Relaxed structures: amorphous Zr54Ti20Nb16La10 oxide

A learned potential made each cell by melting and quenching, and DFT then relaxed it at 0 K.

A cell of the glass, with its volume free (La3Nb5O67Ti7Zr18), relaxed in r2SCAN+rVV10:
100
Lattice="10.799 0 0 0 10.799 0 0 0 10.799" pbc="T T T"
O 10.001 0.06 0.026
O 7.13 0.394 0.18
O 7.416 5.379 0.301
Zr 8.688 1.648 0.38
O 3.374 10.312 0.577
Zr 0.128 7.317 0.803
La 7.957 9.07 0.894
Zr 1.202 10.53 0.926
O 4.851 2.127 0.97
O 5.548 9.263 1.004
Zr 2.995 3.392 1.118
O 2.118 1.549 1.411
O 4.506 4.79 1.547
O 9.585 2.878 1.669
O 9.692 5.763 1.809
O 10.381 8.966 1.811
O 6.938 3.322 1.885
Ti 7.963 4.967 2.044
O 2.057 9.01 2.054
O 1.317 6.418 2.231
Nb 4.05 9.32 2.158
O 8.609 0.589 2.354
O 1.481 3.839 2.388
O 3.95 7.454 2.357
O 0.482 0.454 2.772
O 6.886 6.144 2.877
O 4.886 0.209 3.02
Zr 5.516 2.212 3.013
O 8.242 8.568 3.121
Ti 1.5 1.991 3.167
Zr 0.04 4.933 3.241
O 3.409 2.609 3.296
Ti 9.017 2.164 3.356
Zr 4.852 5.949 3.409
Zr 9.758 9.891 3.637
O 8.775 4.211 3.677
Zr 1.965 7.632 3.749
O 10.77 2.917 4.063
O 5.195 3.959 4.117
O 5.557 8.819 4.077
O 7.31 1.995 4.329
O 3.13 9.489 4.254
O 0.415 6.459 4.56
O 9.626 0.897 4.71
O 3.323 6.461 4.67
O 0.613 9.114 4.736
Zr 7.289 7.94 4.803
Ti 4.761 10.278 4.847
O 1.843 1.375 4.965
O 4.767 1.517 5.24
O 5.92 6.301 5.179
O 8.646 6.509 5.307
Nb 3.647 3.182 5.404
O 1.975 3.954 5.382
La 7.24 4.349 5.445
O 8.538 9.545 5.377
Zr 1.715 10.361 5.924
Zr 8.085 0.673 6.048
Zr 0.425 2.698 6.137
O 6.233 10.495 6.199
Nb 10.252 6.389 6.346
O 10.262 4.603 6.387
O 3.668 10.289 6.537
O 4.673 4.218 6.565
O 9.092 2.473 6.66
O 6.617 7.957 6.938
O 0.424 0.871 7.029
O 1.304 6.741 7.118
O 3.138 2.179 7.173
La 4.686 6.444 7.232
Zr 4.92 0.984 7.401
O 6.78 2.026 7.382
O 7.698 4.765 7.713
O 0.968 9.372 7.657
O 9.475 7.02 7.93
O 8.607 10.431 7.916
O 1.153 3.498 8.028
Ti 7.048 9.308 8.059
Nb 8.232 3.055 8.357
Nb 1.572 7.801 8.665
O 3.344 7.847 8.7
O 5.675 10.334 8.757
Zr 10.599 10.79 8.806
Ti 2.51 2.393 9.025
O 4.086 1.325 9.248
O 9.543 1.908 9.232
O 5.809 5.633 9.223
Zr 7.969 6.294 9.294
Ti 0.458 4.496 9.414
O 9.446 4.492 9.434
O 7.211 8.237 9.478
O 1.48 0.905 9.582
O 7.151 2.863 9.942
O 3.705 3.691 9.936
O 1.029 6.246 9.876
O 0.856 8.899 10.201
O 1.326 3.438 10.53
O 9.218 7.302 10.623
Zr 5.137 0.307 10.675
Zr 5.703 4.224 10.692

A cell of the glass, with its volume free (La4Nb6O69Ti6Zr18), relaxed in r2SCAN+rVV10:
103
Lattice="11.0241 0 0 0 11.0241 0 0 0 11.0241" pbc="T T T"
O 1.091 3.216 0.138
O 7.512 3.331 0.098
Nb 8.843 4.645 0.09
O 7.992 9.327 0.105
O 5.036 5.294 0.222
Ti 0.935 7.689 0.155
Ti 8.931 7.688 0.171
O 9.346 1.329 0.544
O 7.747 6.117 0.54
Zr 2.47 10.364 0.578
O 0.807 0.629 0.809
O 5.594 10.837 0.804
Zr 7.221 1.428 0.954
O 5.358 7.804 1.114
O 10.467 6.9 1.405
O 0.947 9.199 1.443
O 3.148 1.186 1.46
O 10.022 4.294 1.58
O 3.039 4.625 1.698
O 2.178 7.067 1.676
Zr 6.63 9.208 1.714
Zr 1.111 5.108 1.76
O 5.398 2.14 1.943
Zr 4.342 6.235 1.92
O 8.449 8.206 2.187
La 9.942 10.424 2.192
O 3.394 9.776 2.262
O 7.735 10.997 2.264
Zr 1.462 1.56 2.711
O 7.792 2.815 2.703
Ti 4.605 0.622 2.751
O 5.866 5.217 2.98
O 10.405 1.462 3.147
O 1.013 3.449 3.149
Zr 1.959 8.561 3.205
Nb 5.943 3.338 3.394
Zr 9.673 3.299 3.393
Zr 9.731 7.03 3.36
O 5.635 10.025 3.505
O 0.536 5.98 3.608
O 3.501 7.08 3.704
O 1.365 10.734 3.721
O 8.591 5.45 3.829
O 3.2 1.292 3.945
O 4.08 3.631 3.922
O 10.83 8.734 3.949
O 5.699 1.432 4.199
O 6.179 7.58 4.388
O 8.292 8.926 4.948
Zr 6.909 5.762 5.005
O 6.665 3.627 5.127
O 2.731 9 5.108
Nb 6.369 9.437 5.166
Ti 3.049 3.03 5.253
O 10.225 3.72 5.266
Ti 4.109 7.318 5.411
Nb 2.593 10.9 5.398
Zr 0.347 5.238 5.609
O 10.184 6.93 5.588
O 4.957 5.727 5.822
Ti 9.912 8.924 5.759
O 4.315 0.086 5.944
O 1.627 1.646 5.852
O 2.235 4.523 5.957
Zr 6.023 1.672 6.257
O 10.199 10.672 6.295
O 6.983 10.761 6.342
O 5.12 8.645 6.37
O 4.295 3.033 6.521
O 7.627 6.164 6.768
O 2.931 6.954 6.792
O 1.866 10.483 7.229
O 7.577 2.353 7.323
Zr 0.43 0.828 7.378
Zr 3.887 5.104 7.516
O 9.566 8.391 7.523
O 10.867 5.327 7.636
Zr 9.093 6.452 8.017
O 5.347 1.371 8.191
La 3.563 8.806 8.296
O 0.762 2.367 8.694
O 4.692 6.764 8.695
O 5.329 4.273 8.793
O 2.535 4.456 8.848
La 8.313 9.946 8.819
O 5.795 9.702 9.024
Zr 6.874 2.903 9.072
O 10.466 0.275 9.191
O 7.769 4.851 9.161
Zr 0.575 4.471 9.353
O 7.875 7.493 9.407
Nb 5.286 0.309 9.758
Zr 6.182 6.066 9.807
O 7.371 0.835 9.9
O 9.824 3.307 9.899
O 3.416 11.003 9.859
O 9.886 5.85 9.994
O 2.259 8.653 10.315
O 10.404 8.435 10.374
Nb 10.808 1.7 10.463
O 5.452 2.125 10.56
O 1.266 5.868 10.74
La 3.6 3.426 10.807

A cell of the glass, with its volume free (La3Nb5O67Ti7Zr18), relaxed in r2SCAN+rVV10:
100
Lattice="10.7239 0 0 0 10.7239 0 0 0 10.7239" pbc="T T T"
O 0.274 3.998 0.02
Zr 10.348 2.112 0.478
O 2.828 5.722 0.475
La 6.56 6.692 0.479
O 3.655 0.171 0.61
O 0.148 9.154 0.58
O 3.349 2.844 0.693
O 5.668 4.407 0.769
O 0.345 6.691 1.027
Ti 7.156 3.391 1.185
O 2.651 8.306 1.197
O 6.273 10.101 1.247
O 6.298 1.852 1.293
O 8.753 5.065 1.257
Zr 1.764 10.13 1.432
O 8.081 7.932 1.879
O 9.049 2.557 2.014
O 5.503 7.879 2.127
Zr 4.848 0.733 2.234
O 0.457 1.214 2.286
Zr 10.04 8.171 2.286
Zr 1.866 5.941 2.45
O 1.501 4.085 2.474
Ti 6.981 9.275 2.63
O 8.718 10.322 2.661
O 7.051 4.268 2.932
O 2.843 0.279 3.039
O 3.938 5.798 2.957
O 4.236 2.484 3.05
O 0.981 9.037 3.125
Zr 9.17 4.337 3.334
O 10.525 6.21 3.297
Zr 2.118 2.376 3.387
Nb 9.417 1.113 3.54
Ti 4.778 7.322 3.68
O 5.826 10.605 3.75
Zr 5.158 4.2 3.812
O 8.262 2.537 4.226
O 0.033 2.889 4.271
O 6.464 8.291 4.331
O 3.758 8.658 4.373
O 9.245 8.221 4.474
O 1.938 6.294 4.615
O 0 0.207 4.681
O 3.112 3.807 4.773
O 5.717 5.999 4.793
Zr 2.006 9.939 4.766
O 8.736 5.477 4.936
O 8.375 0.359 5.238
O 2.14 1.365 5.202
O 5.717 3.103 5.334
Zr 10.681 6.799 5.341
Zr 7.477 6.948 5.542
Zr 5.549 9.7 5.676
Ti 2.355 5.041 5.901
O 0.79 8.637 5.865
Zr 7.361 2.063 6.022
Zr 9.472 9.583 6.128
Zr 0.32 1.99 6.178
O 3.475 10.289 6.315
O 5.83 0.751 6.509
O 9.318 2.955 6.585
O 7.385 8.974 6.58
La 3.95 2.224 6.784
O 0.735 5.513 6.751
O 9.238 7.301 6.824
O 1.693 3.322 6.853
O 3.788 5.437 6.943
O 4.732 8.301 7.018
O 0.045 0.213 7.109
O 6.746 6.605 7.489
O 6.965 3.599 7.566
Ti 4.8 6.593 7.918
O 8.038 1.265 8.008
Nb 3.369 9.461 8.098
O 2.524 0.883 8.354
Nb 8.495 3.144 8.422
Nb 8.089 7.873 8.435
O 9.306 9.35 8.411
Zr 0.883 4.216 8.592
O 10.638 2.281 8.821
O 9.517 4.718 8.822
O 3.392 7.584 8.886
Zr 0.079 0.006 9.114
O 2.837 3.671 9.149
O 1.621 9.281 9.087
O 4.642 10.177 9.068
O 4.964 2.011 9.281
O 0.767 6.12 9.343
O 5.026 5.681 9.471
O 6.73 8.554 9.486
La 6.911 0.373 9.839
O 8.666 6.83 9.904
Nb 3.346 1.536 9.998
O 8.075 2.905 10.312
Zr 1.788 7.562 10.285
O 9.34 0.559 10.434
Ti 3.897 4.455 10.542
Ti 9.969 5.552 10.613
O 1.287 0.918 10.653

A cell of the glass, with its volume free (La3Nb5O67Ti7Zr18), relaxed in r2SCAN+rVV10:
100
Lattice="10.7582 0 0 0 10.7582 0 0 0 10.7582" pbc="T T T"
O 2.127 6.96 0.065
O 5.482 4.325 0.286
Zr 4.222 0.129 0.412
O 8.332 5.273 0.368
O 7.919 7.798 0.428
O 7.84 10.232 0.475
Ti 3.6 4.023 0.71
O 6.056 1.031 0.904
O 9.942 1.607 0.926
O 3.899 2.199 0.947
O 5.088 9.204 1.07
Zr 9.357 3.658 1.155
Ti 6.286 2.791 1.263
O 2.436 0.086 1.382
O 0.199 5.357 1.381
Zr 9.428 6.842 1.587
O 10.128 8.885 1.612
O 3.389 5.479 1.848
O 6.158 6.729 1.891
Zr 4.14 7.395 1.866
Zr 6.926 8.958 2.001
O 2.365 3.493 2.266
O 7.697 2.925 2.388
Zr 1.144 9.603 2.395
O 2.571 8.333 2.634
Nb 2.698 1.641 2.814
O 8.876 5.233 2.778
O 5.221 3.813 2.942
O 10.437 3.3 2.983
O 4.335 0.656 3.106
O 7.274 10.486 3.224
O 1.1 0.808 3.331
O 8.189 7.779 3.252
O 10.632 6.965 3.42
La 9.069 1.284 3.621
O 5.349 8.731 3.563
Nb 3.587 4.442 3.663
Nb 0.055 5.038 3.658
La 6.93 5.461 3.947
O 4.404 6.324 3.852
O 3.158 2.623 4.404
O 0.633 9.318 4.432
Zr 5.642 0.013 4.473
O 1.819 5.148 4.476
Zr 9.538 8.318 4.766
O 6.934 1.61 4.869
O 9.894 4.929 5.236
Zr 4.528 7.883 5.242
O 9.075 10.209 5.43
O 3.565 9.674 5.505
O 4.006 4.67 5.737
O 9.602 2.161 5.77
O 6.864 4.101 6.023
O 6.004 6.683 6.007
O 2.623 7.261 5.964
O 6.093 9.337 6.069
O 8.264 7.584 6.167
Zr 1.671 9.219 6.193
O 5.011 1.052 6.356
Ti 2.482 5.466 6.415
O 0.047 7.657 6.385
Ti 6.438 2.294 6.499
O 1.441 3.932 6.847
Zr 10.204 3.732 6.906
Zr 9.407 0.592 7.114
Zr 5.591 5.113 7.291
Nb 6.978 8.074 7.437
O 0.396 10.403 7.389
O 2.791 0.2 7.545
O 7.526 1.492 7.708
O 4.647 8.136 7.681
Zr 4.742 10.215 7.684
O 5.285 3.234 7.871
O 9.394 5.384 7.865
La 3.069 2.502 7.993
O 3.673 5.609 7.955
Nb 10.272 6.967 8.095
O 10.362 2.195 8.161
O 1.689 8.494 8.223
O 1.223 6.049 8.475
O 8.889 8.338 8.488
O 6.705 9.645 8.526
O 6.669 6.431 8.564
Ti 1.715 10.238 9.027
Zr 3.223 7.338 9.081
O 9.168 0.339 9.279
O 5.06 0.795 9.291
O 1.753 1.389 9.654
O 3.397 9.569 9.683
Zr 7.17 0.862 9.83
Ti 10.707 1.768 10.031
O 2.51 4.302 10.106
O 10.325 7.041 10.162
O 10.646 3.613 10.258
Zr 9.36 9.268 10.349
O 0.492 10.017 10.342
Ti 1.024 5.628 10.441
O 4.653 6.966 10.499
O 7.578 2.704 10.589
Zr 6.574 6.153 10.718

A cell of the glass, with its volume free (La4Nb6O69Ti6Zr18), relaxed in r2SCAN+rVV10:
103
Lattice="10.9578 0 0 0 10.9578 0 0 0 10.9578" pbc="T T T"
Nb 10.147 8.265 0.046
O 8.345 8.832 0.028
La 8.619 3.72 0.133
O 6.949 5.609 0.155
O 9.48 6.424 0.338
O 10.49 10.26 0.447
O 5.694 3.32 0.503
Zr 8.464 10.87 0.522
La 2.703 7.662 0.575
O 7.368 1.677 0.731
O 3.361 4.105 0.995
O 1.002 5.693 0.989
O 4.764 6.403 1.081
O 9.833 1.666 1.313
O 1.308 2.967 1.391
Zr 0.84 0.884 1.597
O 0.071 7.977 1.746
O 6.384 8.451 1.749
Zr 6.656 6.525 2.062
O 9.711 4.299 2.17
Ti 10.113 6.188 2.197
Zr 6.219 2.299 2.371
O 5.318 0.435 2.497
O 1.789 9.978 2.46
O 8.196 10.335 2.511
O 2.655 1.449 2.79
Nb 2.889 3.417 2.797
O 6.537 4.37 2.826
O 8.533 6.72 2.829
O 2.61 7.319 2.876
Ti 6.195 9.826 2.885
Nb 9.652 2.639 3.216
Ti 1.084 8.394 3.437
O 7.891 2.095 3.486
O 10.888 1.224 3.553
O 3.892 5.045 3.574
O 4.588 9.113 3.615
O 4.681 2.782 3.703
O 0.116 6.576 3.767
Zr 3.299 10.688 3.774
O 1.569 3.79 3.974
O 5.869 6.597 3.961
O 10.814 9.353 4.293
Zr 3.782 7.072 4.509
Zr 8.975 10.037 4.539
Nb 5.54 4.467 4.574
O 6.861 10.018 4.622
O 10.128 3.554 4.743
O 2.425 8.69 4.955
Zr 0.491 5.211 5.225
O 2.205 0.118 5.415
O 4.737 0.406 5.384
O 7.318 4.975 5.436
O 2.249 6.042 5.535
O 8.596 8.327 5.524
Zr 7.146 7.038 5.691
O 9.288 0.534 5.881
La 0.733 1.75 5.88
O 4.777 5.557 5.966
O 5.503 8.157 6.023
O 5.894 3.095 6.171
Ti 5.765 10 6.183
O 3.16 2.788 6.316
Ti 4.569 1.862 6.555
O 0.959 3.909 6.84
O 10.427 5.998 6.845
Zr 2.348 9.56 6.909
O 8.877 3.23 7.087
O 6.884 10.753 7.364
Zr 7.168 4.286 7.493
O 4.294 9.797 7.535
La 3.089 5.091 7.641
O 7.293 6.376 7.599
O 0.353 9.474 7.553
Zr 8.565 1.207 7.672
O 2.307 7.638 7.66
O 10.631 1.656 8.083
Zr 0.341 7.381 8.087
O 2.04 0.328 8.162
Zr 10.477 4.098 8.224
O 4.583 1.517 8.391
O 7.24 2.456 8.807
O 5.421 4.601 8.967
O 8.622 4.883 9.05
O 0.836 5.572 9.076
O 9.524 7.769 9.065
Zr 0.206 10.832 9.189
O 2.457 3.235 9.327
O 9.109 0.185 9.384
Zr 5.24 9.474 9.354
Ti 2.863 1.484 9.465
O 6.031 7.719 9.493
Zr 7.798 6.822 9.573
O 0.804 8.515 9.98
Zr 5.841 1.697 10.11
O 3.163 5.664 10.101
O 10.783 3.563 10.206
O 6.494 10.759 10.329
O 3.716 9.339 10.451
O 1.375 0.862 10.55
O 4.002 1.306 10.827
Nb 4.873 4.982 10.806
Nb 1.53 4.352 10.851

A cell of the glass, with its volume free (La3Nb5O67Ti7Zr18), relaxed in r2SCAN+rVV10:
100
Lattice="10.6459 0 0 0 10.6459 0 0 0 10.6459" pbc="T T T"
O 5.103 2.592 0.027
O 7.376 3.961 0.223
O 0.922 3.114 0.305
Zr 10.135 7.025 0.26
Zr 9.761 3.799 0.568
O 3.221 4.691 0.787
O 5.487 6.043 0.774
O 1.282 8.066 1.039
O 8.765 1.932 1.087
O 2.913 1.711 1.172
Zr 6.667 2.183 1.238
La 4.999 8.684 1.204
O 0.652 5.59 1.306
Nb 2.514 6.359 1.377
O 0.075 0.154 1.619
O 8.939 5.668 1.672
O 9.653 8.484 1.732
Zr 1.89 3.373 2.033
Zr 6.918 5.562 1.986
O 2.917 9.809 1.964
O 6.967 7.778 2.167
O 5.531 0.96 2.435
O 6.073 3.74 2.475
O 8.037 10.433 2.537
O 10.357 3.539 2.596
O 3.488 7.162 2.707
Zr 1.071 9.387 2.72
Zr 3.55 0.875 2.908
Zr 9.733 1.371 2.895
Ti 8.318 8.606 2.985
O 1.906 5.146 3.218
O 1.357 1.731 3.363
O 3.632 2.922 3.399
Zr 10.355 5.58 3.418
O 7.795 2.094 3.56
O 1.009 7.549 3.615
O 6.368 5.747 3.988
O 8.994 7.139 4.048
O 4.898 9.79 3.971
Zr 6.68 0.356 4.188
Zr 5.053 4.027 4.299
O 10.272 10.313 4.33
O 2.354 10.459 4.342
O 8.748 4.667 4.611
O 3.939 5.588 4.703
Nb 2.369 6.513 4.7
O 7.584 9.223 4.741
O 10.059 2.167 4.824
Nb 1.134 1.228 5.302
O 0.637 5.7 5.273
Nb 8.383 2.932 5.369
Zr 7.623 6.436 5.435
O 5.014 1.104 5.535
O 3.305 8.135 5.547
Nb 3.959 9.986 5.641
O 6.481 3.319 5.696
O 7.852 0.934 5.833
O 1.633 2.705 6.191
O 4.052 3.639 6.244
Zr 9.022 9.862 6.189
O 2.467 0.232 6.637
O 5.991 6.97 6.698
O 8.574 7.927 6.711
O 2.509 6.17 6.767
O 0.187 8.971 6.889
O 10.542 0.785 6.988
O 9.205 3.214 7.042
O 4.975 9.417 7.08
Ti 5.175 2.475 7.154
O 8.337 5.633 7.209
Ti 2.856 4.38 7.51
La 0.071 6.521 7.487
Zr 4.144 7.413 7.475
Ti 1.204 10.12 7.856
Ti 0.261 2.523 8.109
O 1.097 4.2 8.135
O 7.657 9.948 8.088
O 2.542 8.678 8.185
O 4.954 1.016 8.333
O 6.298 3.334 8.307
Zr 7.361 7.454 8.382
O 4.041 5.605 8.536
O 3.708 3.167 8.635
Zr 8.102 4.201 8.658
O 1.569 1.417 8.813
Ti 6.019 10.18 8.833
O 6.734 5.733 9.172
O 5.672 8.34 9.223
O 9.518 2.624 9.353
O 0.955 7.097 9.503
O 0.641 9.788 9.604
O 9.565 5.301 9.7
O 8.759 8.021 9.762
Zr 3.402 1.478 9.887
Zr 5.138 4.585 9.99
Ti 2.18 8.706 10.049
O 3.57 10.11 10.1
O 6.609 0.1 10.507
O 3.426 7.402 10.631
La 9.091 10.388 10.575
